Relaxed structures: Al0.1875Ga0.8125N/Al0.125Ga0.875N on Al0.1875Ga0.8125N(10−10)

Each layer is strained to the substrate's lattice, and an alloy is one quasirandom cell.

Bulk Al0.125Ga0.875N, strained in its (10-10) plane (Al0.125Ga0.875N), relaxed in r2SCAN+rVV10:
{"group": "Cm", "cell": {"a": 11.0, "b": 6.334, "c": 10.284, "beta": 90.0}, "sites": [["Al", "2a", 0.1669, 0, 0.1252], ["Al", "2a", 0.3328, 0, 0.3728], ["Ga", "2a", 0.1665, 0.5, 0.6244], ["Ga", "2a", 0.1666, 0.5, 0.1243], ["Ga", "2a", 0.1674, 0, 0.6236], ["Ga", "2a", 0.333, 0, 0.8756], ["Ga", "2a", 0.3335, 0.5, 0.8743], ["Ga", "2a", 0.3335, 0.5, 0.3744], ["Ga", "4b", 0.0833, 0.2493, 0.8754], ["Ga", "4b", 0.0836, 0.2489, 0.3734], ["Ga", "4b", 0.4164, 0.2486, 0.6234], ["Ga", "4b", 0.4166, 0.2494, 0.1253], ["N", "2a", 0.1665, 0.5, 0.814], ["N", "2a", 0.1668, 0.5, 0.313], ["N", "2a", 0.167, 0, 0.8125], ["N", "2a", 0.1706, 0, 0.3096], ["N", "2a", 0.3294, 0, 0.065], ["N", "2a", 0.3329, 0, 0.557], ["N", "2a", 0.3332, 0.5, 0.5635], ["N", "2a", 0.3335, 0.5, 0.0634], ["N", "4b", 0.0833, 0.2497, 0.5626], ["N", "4b", 0.0849, 0.244, 0.0655], ["N", "4b", 0.4151, 0.2446, 0.3149], ["N", "4b", 0.4168, 0.2492, 0.8131]]}

A superlattice of the two layers (10 Al, 54 Ga and 64 N atoms), relaxed in r2SCAN:
128
Lattice="10.284 0 0 0 6.334 0 0 0 21.965" pbc="T T T"
Ga 3.829 1.595 0.916
N 5.777 1.585 0.912
Ga 9.014 1.588 0.914
Ga 3.829 4.739 0.916
N 5.777 4.749 0.912
Ga 9.014 4.746 0.914
N 0.692 1.59 0.96
N 0.692 4.744 0.96
Al 1.276 0 1.823
N 3.164 0 1.812
Ga 6.422 0 1.819
N 8.37 0 1.819
Al 1.287 3.167 1.836
Ga 6.409 3.167 1.832
N 8.357 3.167 1.826
N 3.181 3.167 1.88
N 0.672 0 3.614
Ga 3.84 0 3.64
N 5.788 0 3.648
N 0.663 3.167 3.617
Ga 9.003 0 3.651
Al 3.837 3.167 3.653
N 5.732 3.167 3.654
Ga 9.002 3.167 3.652
N 3.239 1.616 4.547
N 3.239 4.718 4.547
Ga 1.289 1.586 4.566
Ga 6.41 1.589 4.567
N 8.366 1.585 4.57
Ga 1.289 4.749 4.566
Ga 6.41 4.745 4.567
N 8.366 4.749 4.57
N 0.693 1.582 6.433
Ga 3.829 1.583 6.402
N 5.778 1.584 6.399
Ga 9.014 1.582 6.397
N 0.693 4.752 6.433
Ga 3.83 4.751 6.402
N 5.778 4.75 6.399
Ga 9.014 4.752 6.397
Al 1.287 0 7.302
N 3.183 0 7.348
Ga 6.411 0 7.315
N 8.359 0 7.306
Al 1.276 3.167 7.307
N 3.163 3.167 7.314
Ga 6.422 3.167 7.309
N 8.37 3.167 7.307
N 0.664 0 9.08
Al 3.836 0 9.127
N 5.73 0 9.135
Ga 9.004 0 9.131
N 0.672 3.167 9.099
Ga 3.84 3.167 9.139
N 5.788 3.167 9.138
Ga 9.003 3.167 9.138
N 3.239 1.542 10.035
Ga 1.288 1.574 10.04
Ga 1.288 4.76 10.04
N 3.239 4.791 10.035
Ga 6.41 1.576 10.052
N 8.364 1.58 10.053
Ga 6.41 4.758 10.052
N 8.364 4.754 10.053
N 0.676 1.542 11.893
Ga 3.841 1.565 11.888
N 5.787 1.58 11.886
Ga 9.004 1.577 11.882
N 0.676 4.792 11.893
Ga 3.841 4.769 11.888
N 5.787 4.754 11.886
Ga 9.004 4.757 11.882
Al 1.288 0 12.804
Ga 6.413 0 12.814
N 8.356 0 12.806
Ga 1.279 3.167 12.79
N 3.221 3.167 12.789
Ga 6.424 3.167 12.797
N 8.375 3.167 12.796
N 3.182 0 12.857
N 0.668 0 14.59
Al 3.835 0 14.634
N 5.729 0 14.634
Ga 9.004 0 14.63
N 0.655 3.167 14.629
Ga 3.849 3.167 14.627
N 5.795 3.167 14.63
Ga 8.994 3.167 14.633
Ga 1.288 1.58 15.549
N 3.238 1.551 15.531
Ga 6.412 1.577 15.548
Ga 1.288 4.754 15.549
N 3.238 4.783 15.531
Ga 6.412 4.757 15.548
N 8.363 1.579 15.551
N 8.363 4.755 15.551
N 0.675 1.62 17.402
Ga 3.84 1.589 17.385
N 5.786 1.585 17.382
Ga 9.003 1.588 17.382
N 0.675 4.714 17.402
Ga 3.84 4.744 17.385
N 5.786 4.749 17.382
Ga 9.003 4.746 17.382
Ga 1.278 0 18.307
N 3.219 0 18.304
Ga 6.422 0 18.297
N 8.373 0 18.298
Al 1.287 3.167 18.302
N 3.183 3.167 18.338
Ga 6.413 3.167 18.305
N 8.356 3.167 18.3
N 0.655 0 20.149
Ga 3.851 0 20.137
N 5.797 0 20.131
Ga 8.992 0 20.136
N 0.667 3.167 20.088
Al 3.837 3.167 20.117
N 5.73 3.167 20.125
Ga 9.004 3.167 20.125
N 3.239 1.624 21.025
Ga 6.412 1.593 21.045
N 8.365 1.59 21.05
N 3.239 4.71 21.025
Ga 6.412 4.741 21.045
N 8.365 4.744 21.05
Ga 1.289 1.594 21.058
Ga 1.289 4.74 21.058
